Relaxed structures: Fm-3m Na2S(111) on Fm-3m Na2Se(111)

7 cells of Na2S(111) on 7 of Na2Se(111), with [1-32] along [2-31]; the film is strained by +4.0% and +4.0% in the plane and −2.3% along its normal. The learned potential PET-MAD placed the film on the substrate, for up to three pairs of terminations. DFT then relaxed up to 6 Å on each side of the interface, with the rest of the substrate held and the rest of the film rigid, and the same atoms of each slab alone.

The interface (140 Na, 35 S and 35 Se atoms), relaxed in r2SCAN+rVV10:
210
Lattice="-2.3814 12.374 0 -9.5255 -8.2494 0 0 0 50.4" pbc="T T F"
Na -9.521 -2.748 7.371
Na -4.759 -2.748 7.371
Na -7.14 1.377 7.371
Na -2.377 1.377 7.371
Na -9.521 5.501 7.371
Na -4.759 5.501 7.371
Na -2.377 9.626 7.371
Se -9.519 -5.498 8.243
Se -7.138 -1.374 8.243
Se -2.375 -1.374 8.243
Se -9.519 2.751 8.243
Se -4.756 2.751 8.243
Se -7.138 6.876 8.243
Se -2.375 6.876 8.243
Na -7.134 -4.118 9.265
Na -9.516 0.006 9.265
Na -4.753 0.006 9.265
Na -11.897 4.131 9.265
Na -7.134 4.131 9.265
Na -2.372 4.131 9.265
Na -4.753 8.256 9.265
Na -9.531 -5.502 11.191
Na -7.149 -1.378 11.191
Na -2.387 -1.378 11.191
Na -9.531 2.747 11.191
Na -4.768 2.747 11.191
Na -7.149 6.872 11.191
Na -2.387 6.872 11.191
Se -7.144 -4.125 12.166
Se -9.526 0 12.166
Se -4.763 0 12.166
Se 0 0 12.166
Se -7.144 4.125 12.166
Se -2.381 4.125 12.166
Se -4.763 8.249 12.166
Na -9.525 -2.75 13.138
Na -4.763 -2.75 13.138
Na -7.144 1.375 13.138
Na -2.381 1.375 13.138
Na -9.526 5.5 13.138
Na -4.763 5.5 13.138
Na -2.381 9.624 13.138
Na -7.144 -4.125 15.083
Na -9.526 0 15.083
Na -4.763 0 15.083
Na 0 0 15.083
Na -7.144 4.125 15.083
Na -2.381 4.125 15.083
Na -4.763 8.249 15.083
Se -9.525 -2.75 16.055
Se -4.763 -2.75 16.055
Se -7.144 1.375 16.055
Se -2.381 1.375 16.055
Se -9.526 5.5 16.055
Se -4.763 5.5 16.055
Se -2.381 9.624 16.055
Na -9.526 -5.5 17.027
Na -7.144 -1.375 17.027
Na -2.381 -1.375 17.027
Na -9.526 2.75 17.027
Na -4.763 2.75 17.027
Na -7.144 6.875 17.027
Na -2.381 6.875 17.027
Na -9.525 -2.75 18.971
Na -4.763 -2.75 18.971
Na -7.144 1.375 18.971
Na -2.381 1.375 18.971
Na -9.526 5.5 18.971
Na -4.763 5.5 18.971
Na -2.381 9.624 18.971
Se -9.526 -5.5 19.944
Se -7.144 -1.375 19.944
Se -2.381 -1.375 19.944
Se -9.526 2.75 19.944
Se -4.763 2.75 19.944
Se -7.144 6.875 19.944
Se -2.381 6.875 19.944
Na -9.5 -0.007 20.909
Na -4.766 0.016 20.924
Na -11.857 4.105 20.949
Na -7.122 4.143 20.926
Na -2.367 4.153 20.929
Na -4.795 8.251 20.931
Na -7.21 -4.169 20.95
Na -2.392 -1.366 22.716
Na -7.098 -1.38 22.801
Na -4.661 2.777 22.84
Na -2.386 6.953 22.785
Na -9.394 2.672 22.855
Na -7.203 6.93 22.881
Na -9.763 -5.689 23.048
Se -7.309 -4.305 23.84
Se -9.359 -0.043 23.814
Se -7.03 4.193 23.835
Se -4.681 -0.002 23.869
Se -11.806 3.88 23.894
Se -2.496 4.343 23.861
Se -4.889 8.448 23.909
Na -9.535 -2.785 24.655
Na -2.288 9.345 24.73
Na -5.26 -2.679 24.935
Na -6.854 1.57 24.855
Na -9.476 5.27 24.853
Na -4.807 5.794 24.85
Na -2.266 -0.39 25.406
Na -3.23 2.598 26.003
Na -7.89 -4.827 26.784
Na -6.748 4.363 26.806
Na -5.511 8.865 26.822
Na -7.378 -0.436 26.932
Na -10.95 2.838 26.927
Na -2.182 6.132 26.86
S -6.088 -2.81 27.628
S -5.685 1.883 27.559
S -10.035 0.091 27.73
S -1.097 3.724 27.668
S -9.348 4.933 27.657
S -4.85 6.36 27.671
S -1.697 -1.307 27.783
Na -4.395 -0.618 28.424
Na -0.281 1.155 28.481
Na -7.572 6.981 28.544
Na -9.006 -2.45 28.647
Na -8.327 2.248 28.586
Na -3.871 3.934 28.65
Na -3.076 8.641 28.68
Na -6.174 -2.824 30.413
Na -5.587 1.823 30.41
Na -9.336 4.84 30.429
Na -1.794 -1.125 30.503
Na -9.964 0.09 30.512
Na -1.118 3.628 30.466
Na -4.879 6.521 30.472
S -9.647 -7.179 31.321
S -4.521 -0.68 31.304
S -8.282 2.26 31.337
S -7.585 6.965 31.324
S -8.928 -2.466 31.359
S -3.854 3.987 31.36
S -3.173 8.688 31.388
Na -7.93 -5.025 32.228
Na -7.25 -0.311 32.228
Na -2.827 1.456 32.228
Na -10.992 2.635 32.228
Na -6.57 4.403 32.228
Na -2.147 6.17 32.228
Na -5.889 9.117 32.228
Na -9.631 -7.186 34.116
Na -8.951 -2.472 34.116
Na -4.528 -0.705 34.116
Na -8.271 2.242 34.116
Na -3.848 4.009 34.116
Na -7.59 6.956 34.116
Na -3.168 8.723 34.116
S -7.931 -5.024 35
S -7.25 -0.31 35
S -2.828 1.457 35
S -10.992 2.636 35
S -6.57 4.404 35
S -2.147 6.171 35
S -5.889 9.117 35
Na -6.229 -2.865 35.883
Na -1.807 -1.097 35.883
Na -9.972 0.082 35.883
Na -5.549 1.849 35.883
Na -1.126 3.617 35.883
Na -9.291 4.796 35.883
Na -4.869 6.563 35.883
Na -7.93 -5.026 37.771
Na -7.25 -0.312 37.771
Na -2.827 1.456 37.771
Na -10.992 2.635 37.771
Na -6.57 4.402 37.771
Na -2.147 6.17 37.771
Na -5.889 9.116 37.771
S -6.23 -2.864 38.654
S -1.807 -1.096 38.654
S -9.972 0.082 38.654
S -5.549 1.85 38.654
S -1.127 3.618 38.654
S -9.291 4.796 38.654
S -4.869 6.564 38.654
Na -9.631 -7.189 39.534
Na -8.951 -2.475 39.534
Na -4.528 -0.708 39.534
Na -8.271 2.239 39.534
Na -3.848 4.006 39.534
Na -7.59 6.953 39.534
Na -3.168 8.72 39.534
Na -6.229 -2.86 41.404
Na -1.807 -1.092 41.404
Na -9.972 0.086 41.404
Na -5.549 1.854 41.404
Na -1.127 3.622 41.404
Na -9.291 4.8 41.404
Na -4.869 6.568 41.404
S -9.631 -7.18 42.32
S -8.951 -2.466 42.32
S -4.528 -0.698 42.32
S -8.27 2.248 42.32
S -3.848 4.016 42.32
S -7.59 6.962 42.32
S -3.167 8.729 42.32
Na -7.93 -5.022 43.078
Na -7.25 -0.308 43.078
Na -2.827 1.459 43.078
Na -10.992 2.638 43.078
Na -6.569 4.406 43.078
Na -2.147 6.173 43.078
Na -5.889 9.12 43.078

The strained slab of Fm-3m Na2S(111) alone (70 Na and 35 S atoms), relaxed in r2SCAN+rVV10:
105
Lattice="-2.3814 12.374 0 -9.5255 -8.2494 0 0 0 30.24" pbc="T T F"
Na -7.925 -5.03 7.048
Na -7.244 -0.316 7.048
Na -2.822 1.452 7.048
Na -10.986 2.63 7.048
Na -6.564 4.398 7.048
Na -2.141 6.166 7.048
Na -5.883 9.112 7.048
S -6.222 -2.869 7.807
S -1.799 -1.101 7.807
S -9.964 0.077 7.807
S -5.541 1.845 7.807
S -1.119 3.613 7.807
S -9.283 4.791 7.807
S -4.861 6.559 7.807
Na -9.626 -7.191 8.725
Na -8.946 -2.477 8.725
Na -4.523 -0.709 8.725
Na -8.266 2.237 8.725
Na -3.843 4.005 8.725
Na -7.585 6.951 8.725
Na -3.163 8.719 8.725
Na -6.226 -2.87 10.592
Na -1.803 -1.102 10.592
Na -9.968 0.076 10.592
Na -5.545 1.844 10.592
Na -1.123 3.611 10.592
Na -9.288 4.79 10.592
Na -4.865 6.558 10.592
S -9.626 -7.191 11.476
S -8.945 -2.477 11.476
S -4.523 -0.709 11.476
S -8.265 2.237 11.476
S -3.842 4.005 11.476
S -7.585 6.951 11.476
S -3.162 8.719 11.476
Na -7.927 -5.03 12.342
Na -7.247 -0.316 12.342
Na -2.824 1.452 12.342
Na -10.989 2.63 12.342
Na -6.566 4.398 12.342
Na -2.143 6.166 12.342
Na -5.886 9.112 12.342
Na -9.628 -7.191 14.23
Na -8.948 -2.477 14.23
Na -4.525 -0.709 14.23
Na -8.267 2.237 14.23
Na -3.845 4.005 14.23
Na -7.587 6.951 14.23
Na -3.164 8.719 14.23
S -7.927 -5.029 15.113
S -7.247 -0.315 15.113
S -2.824 1.453 15.113
S -10.989 2.631 15.113
S -6.566 4.399 15.113
S -2.144 6.167 15.113
S -5.886 9.113 15.113
Na -6.226 -2.869 15.996
Na -1.803 -1.101 15.996
Na -9.968 0.077 15.996
Na -5.545 1.845 15.996
Na -1.123 3.613 15.996
Na -9.288 4.791 15.996
Na -4.865 6.559 15.996
Na -7.927 -5.03 17.884
Na -7.247 -0.316 17.884
Na -2.824 1.452 17.884
Na -10.989 2.63 17.884
Na -6.566 4.398 17.884
Na -2.143 6.166 17.884
Na -5.886 9.112 17.884
S -6.226 -2.868 18.767
S -1.804 -1.101 18.767
S -9.968 0.078 18.767
S -5.546 1.846 18.767
S -1.123 3.614 18.767
S -9.288 4.792 18.767
S -4.865 6.56 18.767
Na -9.628 -7.194 19.647
Na -8.948 -2.48 19.647
Na -4.525 -0.712 19.647
Na -8.267 2.234 19.647
Na -3.845 4.002 19.647
Na -7.587 6.948 19.647
Na -3.164 8.716 19.647
Na -6.226 -2.864 21.517
Na -1.803 -1.097 21.517
Na -9.968 0.082 21.517
Na -5.546 1.85 21.517
Na -1.123 3.617 21.517
Na -9.288 4.796 21.517
Na -4.865 6.564 21.517
S -9.627 -7.185 22.434
S -8.947 -2.471 22.434
S -4.524 -0.703 22.434
S -8.267 2.243 22.434
S -3.844 4.011 22.434
S -7.586 6.957 22.434
S -3.164 8.725 22.434
Na -7.926 -5.027 23.192
Na -7.246 -0.313 23.192
Na -2.823 1.455 23.192
Na -10.988 2.633 23.192
Na -6.566 4.401 23.192
Na -2.143 6.169 23.192
Na -5.885 9.115 23.192
